Relaxed crystal structures

Ca2AlVO6 (C2/m), relaxed in r2SCAN:
{"group": "I2/m", "cell": {"a": 5.283, "b": 5.256, "c": 7.392, "beta": 89.95}, "sites": [["Ca", "4i", 0.5056, 0, 0.2497], ["V", "2a", 0, 0, 0], ["Al", "2c", 0, 0, 0.5], ["O", "4i", 0.0632, 0, 0.2483], ["O", "8j", 0.2483, 0.2491, -0.0334]]}

AlTiTaO6 (P312), relaxed in r2SCAN:
{"group": "P312", "cell": {"a": 4.873, "c": 4.397}, "sites": [["Ta", "1a", 0, 0, 0], ["Al", "1d", "1/3", "2/3", 0.5], ["Ti", "1f", "2/3", "1/3", 0.5], ["O", "6l", 0.3314, -0.0075, 0.2624]]}

AlPaTiO6 (P312), relaxed in r2SCAN:
{"group": "P312", "cell": {"a": 4.975, "c": 4.762}, "sites": [["Pa", "1a", 0, 0, 0], ["Al", "1d", "1/3", "2/3", 0.5], ["Ti", "1f", "2/3", "1/3", 0.5], ["O", "6l", 0.3504, -0.0074, 0.2771]]}
